Relaxed point defects in MgCd3S4 (Pmn21)

Each is one defect in a periodic cell, named by the atoms that it adds and removes. Nearby atoms may have rearranged, and its site needn't be the most stable one. Unless it was free, the lattice is the bulk crystal's, which may come from another functional.

One S vacancy (Cd24Mg8S31), relaxed in r2SCAN:
63
Lattice="8.2516 7.1436 -6.6989 16.5033 0 -13.3979 -16.5033 -14.2871 0" pbc="T T T"
S 16.503 1.099 -17.561
S 8.252 -6.024 -17.546
Cd 18.545 2.407 -16.805
Cd 20.623 5.974 -16.786
Cd 10.283 -4.758 -16.677
Cd 12.379 -1.147 -16.699
S 2.144 -11.98 -14.237
S 4.236 -8.225 -14.219
S 12.178 -1.161 -14.155
S 14.359 2.307 -14.237
S 6.215 -4.584 -14.136
S 10.289 -4.584 -14.136
S 16.503 5.949 -13.977
Cd 2.264 -9.589 -13.447
Mg 4.219 -5.872 -13.411
Cd 8.252 -5.948 -13.428
Cd 6.715 -2.069 -13.407
Cd 9.789 -2.069 -13.407
Mg 12.332 1.166 -13.412
Cd 16.503 1.175 -13.404
Cd 14.239 4.699 -13.447
Mg 0 -8.33 -11.269
S 4.132 -5.929 -10.958
S 12.419 1.225 -10.953
S -2.06 -9.512 -10.888
S 2.06 -9.512 -10.888
S 0 -5.957 -10.886
S 6.303 -2.296 -10.788
S 10.2 -2.296 -10.788
S 8.252 1.06 -10.798
Cd 6.21 -4.736 -10.106
Cd 4.132 -1.17 -10.087
Cd 10.314 2.368 -10.104
Cd -2.032 -11.902 -9.978
Cd -4.127 -8.29 -10
Cd 2.083 -4.778 -9.987
Mg 8.252 -1.179 -9.807
S 0 -1.196 -7.621
S 8.252 5.909 -7.565
S -6.073 -11.909 -7.539
S -3.927 -8.305 -7.456
S 4.016 -1.082 -7.52
S 6.073 2.378 -7.539
S -1.984 -4.926 -7.442
S 1.984 -4.926 -7.442
Cd -6.08 -9.49 -6.712
Cd 0 -6.552 -6.71
Mg -4.081 -5.977 -6.713
Cd -2.004 -2.466 -6.701
Cd 2.004 -2.466 -6.701
Mg 4.033 1.271 -6.712
Cd 8.252 1.403 -6.743
Cd 6.08 4.797 -6.712
S -4.167 -5.918 -4.254
S 4.12 1.214 -4.259
S -10.273 -9.518 -4.154
S -6.23 -9.518 -4.154
S -2.021 -2.342 -4.14
S 2.021 -2.342 -4.14
Mg -8.252 -8.356 -3.379
Cd -2.062 -4.776 -3.405
Cd -10.335 -11.922 -3.288
Mg 0 -1.206 -3.328
